Relaxed structures: Fm-3m RbBr(100) on P-3m1 HfS2(0001)

6 cells of RbBr(100) on 12 of HfS2(0001), with [01-3] along [11-20]; the film is strained by +2.0% and −4.8% in the plane and +0.5% along its normal. The learned potential PET-MAD placed the film on the substrate, for up to three pairs of terminations. DFT then relaxed up to 6 Å on each side of the interface, with the rest of the substrate held and the rest of the film rigid, and the same atoms of each slab alone.

The interface (36 Br, 48 Hf, 36 Rb and 96 S atoms), relaxed in r2SCAN+rVV10:
216
Lattice="-10.8895 0 0 3.6298 -12.5741 0 0 0 56" pbc="T T F"
S -5.446 -11.534 7.468
S -1.817 -11.534 7.468
S 1.813 -11.534 7.468
S -7.261 -8.391 7.468
S -3.631 -8.391 7.468
S -0.002 -8.391 7.468
S -9.076 -5.247 7.468
S -5.446 -5.247 7.468
S -1.817 -5.247 7.468
S -7.261 -2.104 7.468
S -3.631 -2.104 7.468
S -0.002 -2.104 7.468
Hf -5.45 -9.444 8.903
Hf -1.82 -9.444 8.903
Hf 1.81 -9.444 8.903
Hf -7.265 -6.301 8.903
Hf -3.635 -6.301 8.903
Hf -0.005 -6.301 8.903
Hf -9.08 -3.157 8.903
Hf -5.45 -3.157 8.903
Hf -1.82 -3.157 8.903
Hf -7.265 -0.014 8.903
Hf -3.635 -0.014 8.903
Hf -0.005 -0.014 8.903
S -7.263 -10.486 10.338
S -3.633 -10.486 10.338
S -0.003 -10.486 10.338
S -5.448 -7.342 10.338
S -1.818 -7.342 10.338
S 1.812 -7.342 10.338
S -7.263 -4.199 10.338
S -3.633 -4.199 10.338
S -0.003 -4.199 10.338
S -9.078 -1.055 10.338
S -5.448 -1.055 10.338
S -1.818 -1.055 10.338
S -5.445 -11.526 13.349
S -1.815 -11.526 13.349
S 1.815 -11.526 13.349
S -7.26 -8.383 13.349
S -3.63 -8.383 13.349
S 0 -8.383 13.349
S -9.075 -5.239 13.349
S -5.445 -5.239 13.349
S -1.815 -5.239 13.349
S -7.26 -2.096 13.349
S -3.63 -2.096 13.349
S 0 -2.096 13.349
Hf -5.445 -9.431 14.785
Hf -1.815 -9.431 14.785
Hf 1.815 -9.431 14.785
Hf -7.26 -6.287 14.785
Hf -3.63 -6.287 14.785
Hf 0 -6.287 14.785
Hf -9.075 -3.143 14.785
Hf -5.445 -3.143 14.785
Hf -1.815 -3.143 14.785
Hf -7.26 0 14.785
Hf -3.63 0 14.785
Hf 0 0 14.785
S -7.26 -10.478 16.221
S -3.63 -10.478 16.221
S 0 -10.478 16.221
S -5.445 -7.335 16.221
S -1.815 -7.335 16.221
S 1.815 -7.335 16.221
S -7.26 -4.191 16.221
S -3.63 -4.191 16.221
S 0 -4.191 16.221
S -9.075 -1.048 16.221
S -5.445 -1.048 16.221
S -1.815 -1.048 16.221
S -5.445 -11.526 19.234
S -1.815 -11.526 19.234
S 1.815 -11.526 19.234
S -7.26 -8.383 19.234
S -3.63 -8.383 19.234
S 0 -8.383 19.234
S -9.075 -5.239 19.234
S -5.445 -5.239 19.234
S -1.815 -5.239 19.234
S -7.26 -2.096 19.234
S -3.63 -2.096 19.234
S 0 -2.096 19.234
Hf -5.445 -9.431 20.67
Hf -1.815 -9.431 20.67
Hf 1.815 -9.431 20.67
Hf -7.26 -6.287 20.67
Hf -3.63 -6.287 20.67
Hf 0 -6.287 20.67
Hf -9.075 -3.143 20.67
Hf -5.445 -3.143 20.67
Hf -1.815 -3.143 20.67
Hf -7.26 0 20.67
Hf -3.63 0 20.67
Hf 0 0 20.67
S -7.26 -10.478 22.106
S -3.63 -10.478 22.106
S 0 -10.478 22.106
S -5.445 -7.335 22.106
S -1.815 -7.335 22.106
S 1.815 -7.335 22.106
S -7.26 -4.191 22.106
S -3.63 -4.191 22.106
S 0 -4.191 22.106
S -9.075 -1.048 22.106
S -5.445 -1.048 22.106
S -1.815 -1.048 22.106
S -5.427 -11.53 25.091
S -1.815 -11.519 25.112
S 1.807 -11.52 25.086
S -7.264 -8.365 25.094
S -3.626 -8.369 25.103
S -0.004 -8.37 25.109
S -9.076 -5.234 25.124
S -5.44 -5.234 25.117
S -1.821 -5.233 25.118
S -7.259 -2.097 25.124
S -3.629 -2.099 25.108
S 0.01 -2.106 25.107
Hf -3.622 -12.569 26.549
Hf 3.627 -12.563 26.515
Hf -5.452 -9.428 26.521
Hf -1.819 -9.418 26.543
Hf 1.823 -9.43 26.53
Hf -3.623 -0.001 26.539
Hf -7.253 -6.283 26.554
Hf -3.633 -6.284 26.56
Hf -0.009 -6.28 26.554
Hf -9.072 -3.143 26.562
Hf -5.439 -3.141 26.557
Hf -1.813 -3.132 26.552
S -7.258 -10.478 27.947
S -3.635 -10.47 27.979
S 0.003 -10.47 27.977
S -5.45 -7.346 27.985
S -1.819 -7.332 27.995
S 1.812 -7.339 27.987
S -7.252 -4.192 28.001
S -3.626 -4.183 28.006
S -0.003 -4.185 27.998
S -9.076 -1.034 27.985
S -5.433 -1.04 27.99
S -1.804 -1.029 27.97
Rb -1.505 -5.035 31.24
Rb -5.773 -2.89 31.243
Br -3.053 -12.318 31.323
Rb -3.901 -9.157 31.296
Br -0.536 -8.169 31.324
Br -4.816 -6.014 31.332
Br -9.088 -3.943 31.312
Rb 0.307 -11.325 31.368
Br -7.244 -10.22 31.404
Rb -8.118 -7.069 31.36
Br -2.456 -1.906 31.356
Rb -10.024 -0.808 31.364
Rb -3.032 -12.334 34.738
Br -3.914 -9.182 34.726
Rb -0.583 -8.149 34.74
Rb -4.82 -6.035 34.744
Br -1.498 -5.011 34.705
Rb -9.077 -3.953 34.735
Br -5.762 -2.903 34.707
Br 0.311 -11.299 34.759
Rb -7.243 -10.234 34.779
Br -8.147 -7.09 34.758
Rb -2.436 -1.88 34.755
Br -9.996 -0.813 34.757
Br -3.021 -12.336 38.175
Rb 0.306 -11.288 38.175
Br -7.256 -10.24 38.175
Rb -3.929 -9.193 38.175
Br -0.601 -8.145 38.175
Rb -8.163 -7.097 38.175
Br -4.836 -6.049 38.175
Rb -1.509 -5.001 38.175
Br -9.071 -3.953 38.175
Rb -5.744 -2.906 38.175
Br -2.416 -1.858 38.175
Rb -9.978 -0.81 38.175
Rb -3.021 -12.336 41.62
Br 0.306 -11.288 41.62
Rb -7.256 -10.24 41.62
Br -3.929 -9.193 41.62
Rb -0.601 -8.145 41.62
Br -8.163 -7.097 41.62
Rb -4.836 -6.049 41.62
Br -1.509 -5.001 41.62
Rb -9.071 -3.953 41.62
Br -5.744 -2.906 41.62
Rb -2.416 -1.858 41.62
Br -9.978 -0.81 41.62
Br -3.029 -12.336 45.065
Rb 0.318 -11.28 45.071
Br -7.264 -10.24 45.065
Rb -3.917 -9.184 45.071
Br -0.609 -8.145 45.065
Rb -8.152 -7.088 45.071
Br -4.844 -6.049 45.065
Rb -1.497 -4.993 45.071
Br -9.079 -3.953 45.065
Rb -5.732 -2.897 45.071
Br -2.424 -1.858 45.065
Rb -9.967 -0.801 45.071
Rb -3.021 -12.336 48.499
Br 0.305 -11.289 48.5
Rb -7.256 -10.24 48.499
Br -3.93 -9.193 48.5
Rb -0.601 -8.144 48.499
Br -8.165 -7.098 48.5
Rb -4.836 -6.049 48.499
Br -1.51 -5.002 48.5
Rb -9.071 -3.953 48.499
Br -5.745 -2.906 48.5
Rb -2.416 -1.857 48.499
Br -9.98 -0.81 48.5

The strained slab of Fm-3m RbBr(100) alone (36 Br and 36 Rb atoms), relaxed in r2SCAN+rVV10:
72
Lattice="-10.8895 0 0 3.6298 -12.5741 0 0 0 30.24" pbc="T T F"
Br -3.03 -12.325 6.532
Rb 0.301 -11.275 6.538
Br -7.263 -10.227 6.525
Rb -3.931 -9.182 6.526
Br -0.608 -8.131 6.523
Rb -8.166 -7.085 6.532
Br -4.842 -6.038 6.524
Rb -1.513 -4.989 6.523
Br -9.08 -3.941 6.515
Rb -5.752 -2.896 6.519
Br -2.425 -1.844 6.521
Rb -9.986 -0.799 6.536
Rb -7.249 -10.234 9.949
Rb -0.596 -8.139 9.948
Rb -4.832 -6.042 9.949
Rb -9.071 -3.948 9.944
Br -5.749 -2.899 9.948
Rb -2.423 -1.854 9.948
Rb -3.022 -12.331 9.952
Br 0.309 -11.28 9.964
Br -3.925 -9.183 9.956
Br -8.162 -7.089 9.959
Br -1.508 -4.994 9.953
Br -9.983 -0.805 9.962
Br -3.023 -12.335 13.4
Rb 0.304 -11.287 13.4
Br -7.258 -10.239 13.4
Rb -3.93 -9.192 13.4
Br -0.603 -8.144 13.4
Rb -8.165 -7.096 13.4
Br -4.838 -6.048 13.4
Rb -1.51 -5 13.4
Br -9.073 -3.953 13.4
Rb -5.745 -2.905 13.4
Br -2.418 -1.857 13.4
Rb -9.98 -0.809 13.4
Rb -3.023 -12.335 16.844
Br 0.304 -11.287 16.844
Rb -7.258 -10.239 16.844
Br -3.93 -9.192 16.844
Rb -0.603 -8.144 16.844
Br -8.165 -7.096 16.844
Rb -4.838 -6.048 16.844
Br -1.51 -5 16.844
Rb -9.073 -3.953 16.844
Br -5.745 -2.905 16.844
Rb -2.418 -1.857 16.844
Br -9.98 -0.809 16.844
Br -3.031 -12.335 20.29
Rb 0.316 -11.279 20.296
Br -7.265 -10.239 20.29
Rb -3.919 -9.183 20.296
Br -0.611 -8.144 20.29
Rb -8.153 -7.088 20.296
Br -4.846 -6.048 20.29
Rb -1.499 -4.992 20.296
Br -9.08 -3.952 20.29
Rb -5.734 -2.896 20.296
Br -2.426 -1.857 20.29
Rb -9.968 -0.8 20.296
Rb -3.023 -12.335 23.724
Br 0.303 -11.288 23.725
Rb -7.258 -10.239 23.724
Br -3.932 -9.192 23.725
Rb -0.603 -8.143 23.724
Br -8.167 -7.097 23.725
Rb -4.838 -6.048 23.724
Br -1.512 -5.001 23.725
Rb -9.073 -3.952 23.724
Br -5.747 -2.905 23.725
Rb -2.418 -1.856 23.724
Br -9.981 -0.809 23.725
